Relaxed crystal structures

FeIr6Ga5 (Immm), relaxed in r2SCAN:
{"group": "Immm", "cell": {"a": 4.275, "b": 6.027, "c": 12.827}, "sites": [["Fe", "2a", 0, 0, 0], ["Ir", "4h", 0, 0.2478, 0.5], ["Ir", "8l", 0, 0.2514, 0.1676], ["Ga", "2d", 0.5, 0, 0.5], ["Ga", "4i", 0, 0, 0.3327], ["Ga", "4j", 0.5, 0, 0.1634]]}

UIrGe (Pnma), relaxed in r2SCAN:
{"group": "Pnma", "cell": {"a": 6.959, "b": 4.342, "c": 7.558}, "sites": [["U", "4c", 0.0116, 0.25, 0.2075], ["Ir", "4c", 0.2759, 0.25, 0.9118], ["Ge", "4c", 0.1803, 0.25, 0.584]]}

YIrGe (Pnma), relaxed in r2SCAN:
{"group": "Pnma", "cell": {"a": 6.964, "b": 4.358, "c": 7.451}, "sites": [["Y", "4c", 0.0107, 0.25, 0.2004], ["Ir", "4c", 0.2992, 0.25, 0.9126], ["Ge", "4c", 0.185, 0.25, 0.5868]]}

Fe5Ir3 (P4/mmm), relaxed in r2SCAN:
{"group": "P4/mmm", "cell": {"a": 4.213, "c": 5.953}, "sites": [["Ir", "1a", 0, 0, 0], ["Ir", "1c", 0.5, 0.5, 0], ["Ir", "1d", 0.5, 0.5, 0.5], ["Fe", "1b", 0, 0, 0.5], ["Fe", "4i", 0, 0.5, 0.2552]]}
